Relaxed crystal structures

CdInPSe (R3m), relaxed in r2SCAN:
{"group": "R3m", "cell": {"a": 4.23, "c": 21.044}, "sites": [["Cd", "3a", 0, 0, 0], ["In", "3a", 0, 0, 0.4902], ["P", "3a", 0, 0, 0.1206], ["Se", "3a", 0, 0, 0.6164]]}
